Relaxed surfaces of GdYO2H2 (P-4m2)

Miller indices refer to the conventional cell with roughly a = 3.8 Å, c = 5.3 Å. A slab's termination, or an adsorbate's site, needn't be the most stable one. Unless it was free, the lattice is the bulk crystal's, which may come from another functional.

A (201) slab (12 Gd, 24 H, 24 O and 12 Y atoms), relaxed in r2SCAN with the first 28 atoms held:
72
Lattice="7.5257 0 0 -3.7629 11.2915 0 0 0 26.0134" pbc="T T F"
H 1.881 2.511 11.238
H 5.644 2.511 11.238
O 0 8.128 11.228
O 3.763 8.128 11.228
Gd 0 3.765 11.681
Gd 3.763 3.765 11.681
O 1.881 5.047 12.134
O 5.644 5.047 12.134
H 0 10.665 12.124
H 3.763 10.665 12.124
Y 1.881 0.628 12.568
Y 5.644 0.628 12.568
O 0 1.856 13.002
O 3.763 1.856 13.002
H -1.881 7.529 13.012
H 1.881 7.529 13.012
Gd 0 8.784 13.455
Gd 3.763 8.784 13.455
H 0 4.392 13.898
H 3.763 4.392 13.898
O -1.881 10.066 13.908
O 1.881 10.066 13.908
Y -1.881 5.647 14.342
Y 1.881 5.647 14.342
H 1.881 1.257 14.786
H 5.644 1.257 14.786
O 0 6.874 14.776
O 3.763 6.874 14.776
H 1.881 3.52 7.421
H 5.644 3.52 7.421
Gd 0 4.941 8.268
Gd 3.763 4.941 8.268
H 0 0.564 8.36
H 3.763 0.564 8.36
O -1.881 5.981 8.675
O 1.881 5.981 8.675
Y 1.881 1.855 9.104
Y 5.644 1.855 9.104
H -1.881 8.849 9.301
H 1.881 8.849 9.301
O 0 3.048 9.44
O 3.763 3.048 9.44
Gd 0 10.023 10.01
Gd 3.763 10.023 10.01
O 1.881 0.025 10.334
O 5.644 0.025 10.334
H 0 5.609 10.325
H 3.763 5.609 10.325
Y -1.881 6.879 10.789
Y 1.881 6.879 10.789
Gd 0 2.426 15.416
Gd 3.763 2.426 15.416
H 0 9.366 15.573
H 3.763 9.366 15.573
O 1.881 3.816 15.713
O 5.644 3.816 15.713
Y -1.881 10.627 16.133
Y 1.881 10.627 16.133
O 0 0.488 16.411
O 3.763 0.488 16.411
H -1.881 6.283 16.484
H 1.881 6.283 16.484
Gd 0 7.611 17.016
Gd 3.763 7.611 17.016
O -1.881 8.786 17.335
O 1.881 8.786 17.335
H 0 3.122 17.68
H 3.763 3.122 17.68
Y 1.881 4.61 17.77
Y 5.644 4.61 17.77
O 0 5.672 18.196
O 3.763 5.672 18.196

A (112) slab (12 Gd, 24 H, 24 O and 12 Y atoms), relaxed in r2SCAN:
72
Lattice="5.3215 0 0 0 15.0536 0 0 0 24.8299" pbc="T T F"
H 3.954 1.848 7.46
H 3.959 5.681 7.453
H 3.954 9.375 7.46
H 3.959 13.208 7.453
O 1.166 1.865 7.887
Gd 0.049 3.773 7.851
O 1.19 5.664 7.901
Y 0.048 7.52 7.898
O 1.166 9.392 7.887
Gd 0.049 11.3 7.851
O 1.19 13.191 7.901
Y 0.048 15.046 7.898
Gd 2.665 1.882 9.52
Y 2.662 5.647 9.524
Gd 2.665 9.409 9.52
Y 2.662 13.174 9.524
H 1.354 0 9.625
H 1.347 3.766 9.603
O 4.021 3.79 9.592
H 1.354 7.527 9.625
O 4.01 7.503 9.591
H 1.347 11.293 9.603
O 4.021 11.317 9.592
O 4.01 15.03 9.591
O 1.362 5.624 11.442
O 1.362 13.151 11.442
Gd 0.028 0.005 11.515
O 1.363 1.907 11.483
H 4.02 1.889 11.473
Y 0.028 3.763 11.504
H 4.026 5.641 11.475
Gd 0.028 7.532 11.515
O 1.363 9.433 11.483
H 4.02 9.416 11.473
Y 0.028 11.29 11.504
H 4.026 13.168 11.475
Y 2.689 1.887 13.325
O 4.024 3.744 13.347
Gd 2.689 5.645 13.315
Y 2.689 9.414 13.325
O 4.024 11.27 13.347
Gd 2.689 13.172 13.315
H 1.365 0.009 13.354
O 4.023 0.026 13.388
H 1.359 3.761 13.357
H 1.365 7.536 13.354
O 4.023 7.553 13.388
H 1.359 11.287 13.357
O 1.36 1.86 15.238
H 4.008 1.884 15.227
O 1.349 5.674 15.239
H 4.015 5.65 15.205
O 1.36 9.387 15.238
H 4.008 9.411 15.227
O 1.349 13.2 15.239
H 4.015 13.177 15.205
Y 0.001 0.003 15.306
Gd 0.005 3.768 15.31
Y 0.001 7.529 15.306
Gd 0.005 11.295 15.31
O 3.827 3.785 16.943
Y 2.709 5.657 16.932
O 3.85 7.513 16.929
O 3.827 11.312 16.943
Y 2.709 13.184 16.932
O 3.85 15.04 16.929
Gd 2.709 1.877 16.979
Gd 2.709 9.403 16.979
H 1.293 3.802 17.37
H 1.298 7.495 17.377
H 1.293 11.329 17.37
H 1.298 15.022 17.377

A (201) slab (12 Gd, 24 H, 24 O and 12 Y atoms), relaxed in r2SCAN with the first 30 atoms held:
72
Lattice="7.5257 0 0 -3.7629 11.2915 0 0 0 25.5896" pbc="T T F"
O 1.881 5.047 10.804
O 5.644 5.047 10.804
H 0 10.665 10.794
H 3.763 10.665 10.794
Y 1.881 0.628 11.238
Y 5.644 0.628 11.238
O 0 1.856 11.671
O 3.763 1.856 11.671
H -1.881 7.529 11.681
H 1.881 7.529 11.681
Gd 0 8.784 12.125
Gd 3.763 8.784 12.125
H 0 4.392 12.568
H 3.763 4.392 12.568
O -1.881 10.066 12.578
O 1.881 10.066 12.578
Y -1.881 5.647 13.012
Y 1.881 5.647 13.012
O 0 6.874 13.445
O 3.763 6.874 13.445
H 1.881 1.257 13.455
H 5.644 1.257 13.455
Gd 0 2.511 13.899
Gd 3.763 2.511 13.899
H 0 9.411 14.342
H 3.763 9.411 14.342
O 1.881 3.793 14.352
O 5.644 3.793 14.352
Y -1.881 10.666 14.786
Y 1.881 10.666 14.786
Y 1.881 1.846 7.85
Y 5.644 1.846 7.85
H -1.881 8.669 7.984
H 1.881 8.669 7.984
O 0 2.793 8.206
O 3.763 2.793 8.206
Gd 0 9.976 8.634
Gd 3.763 9.976 8.634
H 0 5.726 8.847
H 3.763 5.726 8.847
O -1.881 11.26 8.994
O 1.881 11.26 8.994
Y -1.881 6.888 9.584
Y 1.881 6.888 9.584
H 1.881 2.489 9.91
H 5.644 2.489 9.91
O 0 8.138 9.87
O 3.763 8.138 9.87
Gd 0 3.755 10.354
Gd 3.763 3.755 10.354
H -1.881 6.247 15.123
H 1.881 6.247 15.123
O 0 0.678 15.204
O 3.763 0.678 15.204
Gd 0 7.554 15.705
Gd 3.763 7.554 15.705
O -1.881 8.744 15.815
O 1.881 8.744 15.815
H 0 3.168 16.022
H 3.763 3.168 16.022
Y 1.881 4.504 16.534
Y 5.644 4.504 16.534
O 0 5.619 16.884
O 3.763 5.619 16.884
Gd 0 1.487 17.361
Gd 3.763 1.487 17.361
H -1.881 11.063 17.397
H 1.881 11.063 17.397
H 0 10.584 17.515
H 3.763 10.584 17.515
O 1.881 2.564 17.717
O 5.644 2.564 17.717

A (101) slab (8 Gd, 16 H, 16 O and 8 Y atoms), relaxed in r2SCAN with the first 24 atoms held:
48
Lattice="6.5187 0 0 0 7.5257 0 0 0 26.1515" pbc="T T F"
H 4.347 0 10.763
H 1.088 1.881 10.763
H 4.347 3.763 10.763
H 1.088 5.644 10.763
Gd 2.175 0 11.531
Y 5.434 1.881 11.531
Gd 2.175 3.763 11.531
Y 5.434 5.644 11.531
O 6.497 0 12.282
O 3.285 1.881 12.316
O 6.497 3.763 12.282
O 3.285 5.644 12.316
H 2.175 0 13.835
H 5.435 1.881 13.836
H 2.175 3.763 13.835
H 5.435 5.644 13.836
Gd 0.003 0 14.604
Y 3.262 1.881 14.604
Gd 0.003 3.763 14.604
Y 3.262 5.644 14.604
O 4.325 0 15.355
O 1.113 1.881 15.389
O 4.325 3.763 15.355
O 1.113 5.644 15.389
H 0.026 0 7.456
H 3.233 1.881 7.468
H 0.026 3.763 7.456
H 3.233 5.644 7.468
Gd 4.345 0 8.515
Y 1.088 1.881 8.536
Gd 4.345 3.763 8.515
Y 1.088 5.644 8.536
O 2.152 0 9.146
O 2.152 3.763 9.146
O 5.455 1.881 9.173
O 5.455 5.644 9.173
H 6.509 0 16.797
H 3.274 1.881 16.802
H 6.509 3.763 16.797
H 3.274 5.644 16.802
Gd 4.348 0 17.728
Y 1.091 1.881 17.71
Gd 4.348 3.763 17.728
Y 1.091 5.644 17.71
O 2.148 0 18.29
O 5.463 1.881 18.309
O 2.148 3.763 18.29
O 5.463 5.644 18.309

A (100) slab (6 Gd, 12 H, 12 O and 6 Y atoms), relaxed in r2SCAN with the first 12 atoms held:
36
Lattice="6.5187 0 0 -2.1746 6.1453 0 0 0 24.7871" pbc="T T F"
Y 3.259 0 11.453
O 5.408 0.785 11.453
H 3.258 2.305 11.453
Y -1.087 3.073 11.453
O 1.062 3.858 11.453
H -1.088 5.378 11.453
Gd 0 0 13.334
O 2.197 0.751 13.334
H 0 2.304 13.334
Gd 2.172 3.073 13.334
O 4.369 3.824 13.334
H 2.172 5.377 13.334
H 3.208 2.34 7.411
H -1.138 5.413 7.411
O 5.266 0.886 7.866
Y -1.071 3.061 7.852
O 0.919 3.959 7.866
Y 1.101 6.134 7.852
Gd 6.496 0.016 9.504
Gd 2.149 3.089 9.504
O 2.186 0.759 9.56
H -0.009 2.31 9.587
O 4.358 3.831 9.56
H 2.163 5.383 9.587
O 5.404 0.788 15.239
H 3.248 2.312 15.207
O 1.058 3.86 15.239
H -1.099 5.385 15.207
Y 3.234 0.018 15.278
Y 5.406 3.091 15.278
O 2.038 0.863 16.907
O 4.21 3.936 16.907
Gd 2.183 3.065 16.962
Gd -2.164 6.137 16.962
H -0.058 2.345 17.359
H 2.114 5.418 17.359
